Relaxed structures: P-3m1 Hf2N2S(0001) on P63/mmc Na3Sb(0001)

7 cells of Hf2N2S(0001) on 3 of Na3Sb(0001), with [5-4-10] along [1-100]; the film is strained by −2.9% and −2.9% in the plane and +2.1% along its normal. The learned potential PET-MAD placed the film on the substrate, for up to three pairs of terminations. DFT then relaxed up to 6 Å on each side of the interface, with the rest of the substrate held and the rest of the film rigid, and the same atoms of each slab alone.

The interface (56 Hf, 56 N, 45 Na, 28 S and 15 Sb atoms), relaxed in r2SCAN+rVV10:
200
Lattice="0 9.1766 0 -7.9472 -4.5883 0 0 0 64" pbc="T T F"
Na -7.939 -1.526 7.61
Na -2.641 -1.526 7.61
Na -5.29 3.063 7.61
Sb -5.296 -3.057 9.006
Sb -7.945 1.532 9.006
Sb -2.647 1.532 9.006
Na -7.943 -4.586 9.166
Na -5.294 0.002 9.166
Na -2.645 4.59 9.166
Na -5.298 3.057 10.674
Na 0 3.057 10.674
Na -2.649 7.646 10.674
Na -5.298 -3.059 12.195
Na -2.649 1.529 12.195
Na 0 6.118 12.195
Sb -2.649 -1.529 13.762
Na -5.298 0 13.762
Na 0 0 13.762
Sb -5.298 3.059 13.762
Sb 0 3.059 13.762
Na -2.649 4.588 13.762
Na -5.298 -3.059 15.329
Na -2.649 1.529 15.329
Na 0 6.118 15.329
Na -2.649 -1.529 16.908
Na -5.298 3.059 16.908
Na 0 3.059 16.908
Sb -5.298 -3.059 18.476
Na -5.298 0 18.476
Na 0 0 18.476
Sb -2.649 1.529 18.476
Na -2.649 4.588 18.476
Sb 0 6.118 18.476
Na -2.649 -1.529 20.043
Na -5.298 3.059 20.043
Na 0 3.059 20.043
Na -5.298 -3.059 21.622
Na -2.649 1.529 21.622
Na 0 6.118 21.622
Sb -2.649 -1.529 23.189
Na -5.298 0 23.189
Na 0 0 23.189
Sb -5.298 3.059 23.189
Sb 0 3.059 23.189
Na -2.649 4.588 23.189
Na -5.397 -3.009 24.758
Na -2.637 1.41 24.755
Na -7.847 1.589 24.756
Na -4.943 3.109 26.369
Na -0.243 3.334 26.372
Na -2.769 7.323 26.377
Na -7.92 4.573 26.99
Sb -2.575 1.526 27.887
Sb -5.294 6.048 27.89
Sb -0.016 6.149 27.886
Na -5.274 -0.022 28.191
Na -2.611 4.575 28.951
Na -7.903 -2.231 29.394
Na -2.034 -1.17 29.405
Na -5.879 3.37 29.392
N -0.293 1.977 31.796
N -5.983 3.88 31.795
N -2.587 4.572 31.808
N -1.488 7.859 31.799
N -4.842 -1.97 31.873
N -7.122 0.622 31.873
N -3.737 1.298 31.875
Hf -6.349 -3.301 32.401
Hf -1.835 0.661 32.413
Hf -7.524 2.589 32.408
Hf -5.235 -0.018 32.492
Hf -4.091 3.252 32.469
Hf -0.692 3.929 32.47
Hf -2.976 6.533 32.474
S -6.748 -1.346 34.323
S -3.329 -0.665 34.327
S -5.628 1.957 34.325
S -2.2 2.603 34.309
S -7.883 4.572 34.275
S -4.486 5.22 34.307
S -1.074 5.89 34.309
Hf -4.857 -1.982 36.269
Hf -7.125 0.641 36.269
Hf -3.72 1.294 36.27
Hf -0.311 1.952 36.267
Hf -5.992 3.914 36.267
Hf -2.585 4.572 36.272
Hf -1.452 7.852 36.268
N -6.37 -3.299 36.725
N -5.236 -0.018 36.728
N -1.826 0.64 36.725
N -7.51 2.606 36.725
N -4.099 3.259 36.725
N -0.694 3.916 36.725
N -2.966 6.536 36.725
N -4.855 -1.983 38.467
N -7.125 0.639 38.467
N -3.719 1.294 38.467
N -0.314 1.95 38.467
N -5.99 3.916 38.467
N -2.584 4.572 38.467
N -1.449 7.849 38.467
Hf -6.369 -3.294 38.954
Hf -5.234 -0.017 38.954
Hf -1.828 0.639 38.954
Hf -7.504 2.605 38.954
Hf -4.099 3.261 38.954
Hf -0.693 3.916 38.954
Hf -2.963 6.538 38.954
S -6.747 -1.328 40.868
S -3.341 -0.673 40.868
S -5.612 1.949 40.868
S -2.206 2.604 40.868
S -7.883 4.571 40.868
S -4.477 5.226 40.868
S -1.071 5.882 40.868
Hf -4.854 -1.983 42.779
Hf -7.125 0.639 42.779
Hf -3.719 1.294 42.779
Hf -0.313 1.95 42.779
Hf -5.989 3.916 42.779
Hf -2.583 4.571 42.779
Hf -1.448 7.849 42.779
N -6.368 -3.294 43.267
N -5.233 -0.017 43.267
N -1.827 0.639 43.267
N -7.503 2.605 43.267
N -4.098 3.26 43.267
N -0.692 3.916 43.267
N -2.962 6.538 43.267
N -4.855 -1.983 44.997
N -7.125 0.639 44.997
N -3.719 1.294 44.997
N -0.314 1.95 44.997
N -5.99 3.916 44.997
N -2.584 4.572 44.997
N -1.449 7.849 44.997
Hf -6.369 -3.294 45.483
Hf -5.234 -0.017 45.483
Hf -1.828 0.639 45.483
Hf -7.504 2.605 45.483
Hf -4.099 3.261 45.483
Hf -0.693 3.916 45.483
Hf -2.963 6.538 45.483
S -6.747 -1.328 47.397
S -3.341 -0.673 47.397
S -5.612 1.949 47.397
S -2.206 2.604 47.397
S -7.883 4.571 47.397
S -4.477 5.226 47.397
S -1.071 5.882 47.397
Hf -4.854 -1.983 49.308
Hf -7.125 0.639 49.308
Hf -3.719 1.294 49.308
Hf -0.313 1.95 49.308
Hf -5.989 3.916 49.308
Hf -2.583 4.571 49.308
Hf -1.448 7.849 49.308
N -6.368 -3.294 49.796
N -5.233 -0.017 49.796
N -1.827 0.639 49.796
N -7.503 2.605 49.796
N -4.098 3.26 49.796
N -0.692 3.916 49.796
N -2.962 6.538 49.796
N -4.855 -1.983 51.526
N -7.125 0.639 51.526
N -3.719 1.294 51.526
N -0.314 1.95 51.526
N -5.99 3.916 51.526
N -2.584 4.572 51.526
N -1.449 7.849 51.526
Hf -6.368 -3.293 52.017
Hf -5.233 -0.016 52.017
Hf -1.827 0.64 52.017
Hf -7.504 2.606 52.017
Hf -4.098 3.262 52.017
Hf -0.692 3.917 52.017
Hf -2.962 6.539 52.017
S -6.752 -1.33 53.925
S -3.346 -0.675 53.925
S -5.616 1.947 53.925
S -2.21 2.603 53.925
S -7.887 4.569 53.925
S -4.481 5.225 53.925
S -1.075 5.88 53.925
Hf -4.854 -1.982 55.836
Hf -7.125 0.64 55.836
Hf -3.719 1.295 55.836
Hf -0.313 1.951 55.836
Hf -5.99 3.917 55.836
Hf -2.584 4.573 55.836
Hf -1.449 7.85 55.836
N -6.37 -3.293 56.424
N -5.234 -0.016 56.424
N -1.828 0.64 56.424
N -7.505 2.606 56.424
N -4.099 3.262 56.424
N -0.693 3.917 56.424
N -2.964 6.539 56.424

The strained slab of P-3m1 Hf2N2S(0001) alone (56 Hf, 56 N and 28 S atoms), relaxed in r2SCAN+rVV10:
140
Lattice="0 9.1766 0 -7.9472 -4.5883 0 0 0 38.4" pbc="T T F"
N -4.852 -1.987 6.918
N -7.123 0.635 6.918
N -3.717 1.29 6.918
N -0.311 1.946 6.918
N -5.987 3.912 6.918
N -2.581 4.568 6.918
N -1.446 7.845 6.918
Hf -6.366 -3.298 7.495
Hf -5.23 -0.02 7.495
Hf -1.824 0.635 7.495
Hf -7.501 2.602 7.495
Hf -4.095 3.257 7.495
Hf -0.689 3.913 7.495
Hf -2.96 6.535 7.495
S -6.744 -1.333 9.395
S -3.338 -0.678 9.395
S -5.609 1.944 9.395
S -2.203 2.6 9.395
S -7.879 4.566 9.395
S -4.474 5.222 9.395
S -1.068 5.877 9.395
Hf -4.852 -1.989 11.315
Hf -7.123 0.633 11.315
Hf -3.717 1.289 11.315
Hf -0.311 1.944 11.315
Hf -5.987 3.91 11.315
Hf -2.581 4.566 11.315
Hf -1.446 7.843 11.315
N -6.366 -3.3 11.798
N -5.23 -0.022 11.798
N -1.824 0.633 11.798
N -7.501 2.6 11.798
N -4.095 3.255 11.798
N -0.689 3.91 11.798
N -2.96 6.532 11.798
N -4.851 -1.989 13.529
N -7.122 0.633 13.529
N -3.716 1.288 13.529
N -0.31 1.944 13.529
N -5.987 3.91 13.529
N -2.58 4.566 13.529
N -1.445 7.843 13.529
Hf -6.366 -3.3 14.016
Hf -5.23 -0.023 14.016
Hf -1.824 0.633 14.016
Hf -7.501 2.599 14.016
Hf -4.095 3.255 14.016
Hf -0.689 3.91 14.016
Hf -2.96 6.532 14.016
S -6.744 -1.335 15.93
S -3.338 -0.679 15.93
S -5.608 1.943 15.93
S -2.202 2.598 15.93
S -7.879 4.565 15.93
S -4.473 5.22 15.93
S -1.067 5.876 15.93
Hf -4.85 -1.989 17.84
Hf -7.121 0.632 17.84
Hf -3.715 1.288 17.84
Hf -0.309 1.943 17.84
Hf -5.986 3.91 17.84
Hf -2.58 4.565 17.84
Hf -1.445 7.843 17.84
N -6.364 -3.3 18.329
N -5.229 -0.023 18.329
N -1.823 0.632 18.329
N -7.5 2.599 18.329
N -4.094 3.254 18.329
N -0.688 3.91 18.329
N -2.959 6.532 18.329
N -4.851 -1.989 20.059
N -7.122 0.633 20.059
N -3.716 1.288 20.059
N -0.31 1.944 20.059
N -5.987 3.91 20.059
N -2.58 4.566 20.059
N -1.445 7.843 20.059
Hf -6.366 -3.3 20.545
Hf -5.23 -0.023 20.545
Hf -1.824 0.633 20.545
Hf -7.501 2.599 20.545
Hf -4.095 3.255 20.545
Hf -0.689 3.91 20.545
Hf -2.96 6.532 20.545
S -6.744 -1.335 22.459
S -3.338 -0.679 22.459
S -5.608 1.943 22.459
S -2.202 2.598 22.459
S -7.879 4.565 22.459
S -4.473 5.22 22.459
S -1.067 5.876 22.459
Hf -4.85 -1.989 24.37
Hf -7.121 0.632 24.37
Hf -3.715 1.288 24.37
Hf -0.309 1.943 24.37
Hf -5.986 3.91 24.37
Hf -2.58 4.565 24.37
Hf -1.445 7.843 24.37
N -6.364 -3.3 24.858
N -5.229 -0.023 24.858
N -1.823 0.632 24.858
N -7.5 2.599 24.858
N -4.094 3.254 24.858
N -0.688 3.91 24.858
N -2.959 6.532 24.858
N -4.851 -1.989 26.588
N -7.122 0.633 26.588
N -3.716 1.288 26.588
N -0.31 1.944 26.588
N -5.987 3.91 26.588
N -2.58 4.566 26.588
N -1.445 7.843 26.588
Hf -6.365 -3.299 27.079
Hf -5.229 -0.022 27.079
Hf -1.823 0.634 27.079
Hf -7.5 2.6 27.079
Hf -4.094 3.256 27.079
Hf -0.688 3.911 27.079
Hf -2.959 6.533 27.079
S -6.748 -1.336 28.987
S -3.342 -0.681 28.987
S -5.613 1.941 28.987
S -2.207 2.597 28.987
S -7.883 4.563 28.987
S -4.477 5.219 28.987
S -1.071 5.874 28.987
Hf -4.851 -1.988 30.897
Hf -7.121 0.634 30.897
Hf -3.716 1.289 30.897
Hf -0.31 1.944 30.897
Hf -5.986 3.911 30.897
Hf -2.58 4.566 30.897
Hf -1.445 7.844 30.897
N -6.366 -3.299 31.486
N -5.231 -0.022 31.486
N -1.825 0.633 31.486
N -7.501 2.6 31.486
N -4.095 3.255 31.486
N -0.689 3.911 31.486
N -2.96 6.533 31.486
